Relaxed structures: R-3m RbNdSe2(10-14) on I-42d AgInTe2(110)

3 cells of RbNdSe2(10-14) on 2 of AgInTe2(110), with [20-2-1] along [1-10]; the film is strained by −2.0% and −2.6% in the plane and +1.2% along its normal. The learned potential PET-MAD placed the film on the substrate, for up to three pairs of terminations. DFT then relaxed up to 6 Å on each side of the interface, with the rest of the substrate held and the rest of the film rigid, and the same atoms of each slab alone.

The interface (20 Ag, 20 In, 18 Nd, 18 Rb, 36 Se and 40 Te atoms), relaxed in r2SCAN+rVV10:
152
Lattice="5.3875 7.4418 0 -10.2796 7.4418 0 0 0 56" pbc="T T F"
Te -1.247 6.55 7.576
Te -3.693 13.991 7.576
Te -6.416 10.289 8.078
Te 1.418 10.289 8.078
In -1.621 4.16 8.775
Ag -6.917 7.601 8.828
Ag 0.917 7.601 8.828
In -4.067 11.602 8.775
Ag -2.165 7.15 10.098
Ag -4.611 14.591 10.098
Te 0.016 2.611 10.406
In 2.587 3.719 10.399
Te -4.969 6.512 10.409
Te 2.864 6.512 10.409
Te -2.43 10.053 10.406
In 0.141 11.161 10.399
Te -1.173 6.496 12.632
Te -3.619 13.938 12.632
Te -3.843 2.807 12.671
Ag -1.223 3.721 12.651
In -6.363 7.442 12.651
In 1.471 7.442 12.651
Te -6.289 10.248 12.671
Ag -3.669 11.163 12.651
In 0 0 14.948
Te 0.073 2.807 14.928
Ag -5.14 3.721 14.948
Ag 2.694 3.721 14.948
In -2.446 7.442 14.948
Te -2.373 10.248 14.928
Te -5.089 6.496 14.968
Te 2.744 6.496 14.968
In -1.223 3.721 17.245
Ag -6.363 7.442 17.245
Ag 1.471 7.442 17.245
Te -6.312 10.217 17.225
Te 1.521 10.217 17.225
In -3.669 11.163 17.245
Te -8.983 6.527 17.265
Te -1.15 6.528 17.265
Ag 0 0 19.542
In -5.14 3.721 19.542
In 2.694 3.721 19.542
Te -5.066 6.527 19.522
Te 2.767 6.527 19.522
Ag -2.446 7.442 19.542
Te 0.05 2.775 19.561
Te -2.396 10.217 19.561
Ag -1.223 3.721 21.839
Te -1.173 6.496 21.819
In -6.363 7.442 21.839
In 1.471 7.442 21.839
Ag -3.669 11.163 21.839
Te -3.619 13.938 21.819
Te -3.843 2.807 21.858
Te -6.289 10.248 21.858
In 0 0 24.135
Te 0.073 2.807 24.116
Ag -5.14 3.721 24.135
Ag 2.694 3.721 24.135
In -2.446 7.442 24.135
Te -2.373 10.248 24.116
Te -5.089 6.496 24.155
Te 2.744 6.496 24.155
Te 1.623 10.055 26.342
In -3.847 11.148 26.334
In -1.172 3.784 26.427
Te -8.964 6.5 26.409
Te -6.433 10.167 26.448
Ag 1.468 7.215 26.501
Ag -6.322 7.393 26.453
Te -1.226 6.582 26.576
In -5.446 4.13 27.888
Ag 4.935 7.616 28.161
Te -2.432 10.357 28.626
Te 0.034 2.818 28.751
In 2.742 3.787 28.822
Te -5.107 6.612 28.769
Te 2.598 6.559 28.946
Ag -2.51 7.566 28.95
Se -6.252 10.4 31.016
Rb -2.571 4.395 31.175
Se -2.758 7.772 31.69
Nd -3.266 10.67 31.895
Rb 0.822 1.928 32.025
Nd 3.42 5.762 32.031
Rb -6.096 6.984 32.028
Se 0.591 5.254 32.067
Se -0.411 11.009 32.143
Nd 0.088 8.052 32.16
Se -3.918 13.492 32.184
Se 2.956 8.624 32.262
Se -3.396 10.558 34.829
Se 3.472 5.628 34.975
Se 0.042 8.131 35.029
Rb -3.158 7.225 35.096
Nd -0.456 11.022 35.136
Nd -3.913 13.459 35.147
Nd 2.97 8.548 35.185
Rb -6.612 9.764 35.188
Rb 0.232 4.8 35.278
Se 0.488 1.464 35.405
Se -2.973 3.96 35.401
Se -6.396 6.452 35.397
Se 2.907 8.436 38.15
Se -0.52 10.916 38.15
Se -3.946 13.397 38.15
Nd 0.412 1.416 38.374
Nd -3.014 3.897 38.374
Rb 3.104 5.137 38.374
Nd -6.441 6.378 38.374
Rb -0.323 7.617 38.374
Rb -3.749 10.098 38.374
Se -0.125 4.317 38.6
Se -3.551 6.798 38.6
Se -6.978 9.278 38.6
Se 0.389 1.35 41.365
Se -3.038 3.831 41.365
Se -6.465 6.311 41.365
Nd -0.145 4.253 41.589
Nd -3.572 6.734 41.589
Rb 2.546 7.974 41.59
Nd -6.998 9.214 41.589
Rb -0.88 10.454 41.59
Rb -4.307 12.935 41.59
Se 2.744 4.673 41.815
Se -0.682 7.154 41.815
Se -4.109 9.635 41.815
Se -0.161 4.249 44.652
Se -3.588 6.73 44.652
Se -7.014 9.21 44.652
Rb 0.084 0.977 44.868
Rb -3.343 3.457 44.868
Nd 2.743 4.656 44.87
Rb -6.769 5.938 44.868
Nd -0.683 7.137 44.87
Nd -4.11 9.617 44.87
Se 2.261 7.595 44.989
Se -1.166 10.075 44.989
Se -4.592 12.556 44.989
Se 2.805 4.747 47.88
Se -0.622 7.228 47.88
Nd 2.323 7.686 47.912
Se -4.048 9.708 47.88
Nd -1.104 10.166 47.912
Nd -4.53 12.647 47.912
Se -0.22 0.563 48.32
Se -3.647 3.043 48.32
Rb -0.414 3.901 48.28
Se -7.073 5.524 48.32
Rb -3.84 6.382 48.28
Rb -7.267 8.863 48.28

The strained slab of R-3m RbNdSe2(10-14) alone (18 Nd, 18 Rb and 36 Se atoms), relaxed in r2SCAN+rVV10:
72
Lattice="5.3875 7.4418 0 -10.2796 7.4418 0 0 0 30.24" pbc="T T F"
Rb 0.805 1.927 6.847
Rb -2.622 4.409 6.856
Se 0.635 5.299 6.879
Rb -6.048 6.888 6.856
Se -2.792 7.78 6.879
Se -6.218 10.26 6.88
Nd 3.459 5.593 7.342
Nd 0.032 8.073 7.343
Se 2.959 8.509 7.315
Nd -3.394 10.554 7.342
Se -0.467 10.989 7.315
Se -3.894 13.47 7.315
Se 3.516 5.669 10.192
Se 0.089 8.149 10.192
Se -3.337 10.631 10.191
Rb 0.286 4.812 10.291
Rb -3.143 7.295 10.292
Nd 3.02 8.592 10.291
Rb -6.569 9.775 10.291
Nd -0.406 11.072 10.291
Nd -3.833 13.553 10.291
Se 0.517 1.527 10.501
Se -2.909 4.008 10.501
Se -6.336 6.488 10.501
Se 2.99 8.526 13.288
Se -0.436 11.007 13.288
Se -3.863 13.487 13.288
Nd 0.496 1.507 13.512
Nd -2.93 3.987 13.512
Rb 3.187 5.227 13.512
Nd -6.357 6.468 13.512
Rb -0.239 7.707 13.512
Rb -3.666 10.188 13.512
Se -0.041 4.407 13.737
Se -3.468 6.888 13.737
Se -6.894 9.368 13.737
Se 0.472 1.44 16.503
Se -2.954 3.921 16.503
Se -6.381 6.402 16.503
Nd -0.061 4.343 16.727
Nd -3.488 6.824 16.727
Rb 2.63 8.064 16.728
Nd -6.915 9.305 16.727
Rb -0.797 10.544 16.728
Rb -4.223 13.025 16.728
Se 2.828 4.764 16.953
Se -0.599 7.244 16.953
Se -4.025 9.725 16.953
Se -0.078 4.34 19.79
Se -3.504 6.82 19.79
Se -6.931 9.301 19.79
Rb 0.167 1.067 20.006
Rb -3.259 3.548 20.006
Nd 2.827 4.746 20.008
Rb -6.686 6.028 20.006
Nd -0.6 7.227 20.008
Nd -4.026 9.707 20.008
Se 2.344 7.685 20.127
Se -1.082 10.165 20.127
Se -4.509 12.646 20.127
Se 2.888 4.837 23.017
Se -0.538 7.318 23.017
Nd 2.406 7.776 23.05
Se -3.965 9.799 23.017
Nd -1.02 10.256 23.05
Nd -4.447 12.737 23.05
Rb -0.33 3.992 23.418
Rb -3.756 6.472 23.418
Rb -7.183 8.953 23.418
Se -0.136 0.653 23.458
Se -3.563 3.134 23.458
Se -6.99 5.614 23.458
